Relaxed crystal structures

Mg2GeTe4 (I-4), relaxed in r2SCAN+rVV10:
{"group": "I-4", "cell": {"a": 6.155, "c": 12.087}, "sites": [["Ge", "2a", 0, 0, 0], ["Mg", "2b", 0, 0, 0.5], ["Mg", "2c", 0, 0.5, 0.25], ["Te", "8g", 0.2593, 0.208, 0.1334]]}

Mg10Sb2Te7 (Imm2), relaxed in r2SCAN+rVV10:
{"group": "Imm2", "cell": {"a": 13.762, "b": 13.737, "c": 6.523}, "sites": [["Mg", "2a", 0, 0, 0.01], ["Mg", "2a", 0, 0, 0.4879], ["Mg", "4c", 0.3318, 0, 0.4878], ["Mg", "4d", 0, 0.3366, 0.4862], ["Mg", "8e", 0.1749, 0.1673, 0], ["Sb", "4c", 0.167, 0, 0.2419], ["Te", "4d", 0, 0.1678, 0.7503], ["Te", "2b", 0, 0.5, 0.7428], ["Te", "8e", 0.1648, 0.3346, 0.2393]]}

Mg6Sb2Te3 (Imm2), relaxed in r2SCAN+rVV10:
{"group": "Imm2", "cell": {"a": 22.928, "b": 4.6, "c": 6.645}, "sites": [["Mg", "2a", 0, 0, 0.02], ["Mg", "2a", 0, 0, 0.4812], ["Mg", "4c", 0.2002, 0, 0.4883], ["Mg", "4c", 0.3876, 0, 0.5112], ["Sb", "4c", 0.1005, 0, 0.2446], ["Te", "4c", 0.2974, 0, 0.231], ["Te", "2b", 0, 0.5, 0.7558]]}

Mg17Sb4Te11 (Imm2), relaxed in r2SCAN+rVV10:
{"group": "Imm2", "cell": {"a": 13.738, "b": 22.923, "c": 6.565}, "sites": [["Mg", "4d", 0, 0.0996, 0.015], ["Mg", "4d", 0, 0.103, 0.4852], ["Mg", "4d", 0, 0.3017, 0.4865], ["Mg", "2b", 0, 0.5, 0.4909], ["Mg", "8e", 0.3336, 0.0996, 0.4887], ["Mg", "8e", 0.1756, 0.2012, 0.0016], ["Mg", "4c", 0.1852, 0, 0.0119], ["Sb", "8e", 0.1677, 0.1016, 0.2441], ["Te", "2a", 0, 0, 0.7516], ["Te", "4d", 0, 0.2004, 0.7541], ["Te", "4d", 0, 0.3995, 0.7396], ["Te", "4c", 0.3379, 0, 0.7341], ["Te", "8e", 0.3352, 0.1987, 0.74]]}

Mg9Sb2Te6 (P-42m), relaxed in r2SCAN+rVV10:
{"group": "P-42m", "cell": {"a": 6.638, "c": 12.324}, "sites": [["Mg", "1a", 0, 0, 0], ["Mg", "4n", 0.2677, 0.2677, 0.1402], ["Mg", "4n", 0.2377, 0.2377, 0.6263], ["Sb", "2g", 0, 0, 0.2344], ["Te", "2e", 0.5, 0, 0], ["Te", "2f", 0.5, 0, 0.5], ["Te", "2h", 0.5, 0.5, 0.2673]]}

Mg10Sb2Te7 (C2), relaxed in r2SCAN+rVV10:
{"group": "C2", "cell": {"a": 14.501, "b": 19.534, "c": 9.184, "beta": 108.33}, "sites": [["Mg", "4c", 0.1741, 0.0849, 0.0965], ["Mg", "4c", 0.1794, 0.9105, 0.09], ["Mg", "4c", 0.1699, 0.9157, 0.583], ["Mg", "4c", 0.4974, 0.9176, 0.2498], ["Mg", "4c", 0.0015, 0.0879, 0.2722], ["Mg", "4c", 0.3368, 0.0833, 0.4252], ["Mg", "4c", 0.3426, 0.0791, 0.9185], ["Mg", "4c", 0.1655, 0.2554, 0.0945], ["Mg", "4c", 0.1661, 0.252, 0.5755], ["Mg", "4c", 0.4985, 0.2483, 0.2515], ["Sb", "4c", 0.3336, 0.0014, 0.1691], ["Sb", "4c", 0.1677, 0.1669, 0.3361], ["Te", "2a", 0, 0.0023, 0], ["Te", "2b", 0, -0.0049, 0.5], ["Te", "4c", 0.3348, -0.0021, 0.6674], ["Te", "4c", 0.1711, 0.1672, 0.838], ["Te", "2a", 0, 0.669, 0], ["Te", "2b", 0, 0.6676, 0.5], ["Te", "2a", 0, 0.3364, 0], ["Te", "2b", 0, 0.3335, 0.5], ["Te", "4c", 0.3359, 0.3337, 0.1699], ["Te", "4c", 0.3352, 0.3313, 0.667]]}

Mg10Sb2Te7 (I-4m2), relaxed in r2SCAN+rVV10:
{"group": "I-4m2", "cell": {"a": 4.592, "c": 58.073}, "sites": [["Mg", "2a", 0, 0, 0], ["Mg", "2b", 0, 0, 0.5], ["Mg", "4e", 0, 0, 0.0585], ["Mg", "4e", 0, 0, 0.3869], ["Mg", "4e", 0, 0, 0.1679], ["Mg", "4e", 0, 0, 0.2774], ["Sb", "4f", 0, 0.5, 0.0291], ["Te", "4f", 0, 0.5, 0.9143], ["Te", "4f", 0, 0.5, 0.1405], ["Te", "4f", 0, 0.5, 0.8048], ["Te", "2c", 0, 0.5, 0.25]]}

Mg10Sb2Te7 (R-3m), relaxed in r2SCAN+rVV10:
{"group": "R-3m", "cell": {"a": 4.295, "c": 93.137}, "sites": [["Mg", "6c", 0, 0, 0.6766], ["Mg", "6c", 0, 0, 0.0397], ["Mg", "6c", 0, 0, 0.0761], ["Mg", "6c", 0, 0, 0.1124], ["Mg", "6c", 0, 0, 0.1486], ["Sb", "6c", 0, 0, 0.3553], ["Te", "6c", 0, 0, 0.7247], ["Te", "6c", 0, 0, 0.4276], ["Te", "6c", 0, 0, 0.7971], ["Te", "3b", 0, 0, 0.5]]}
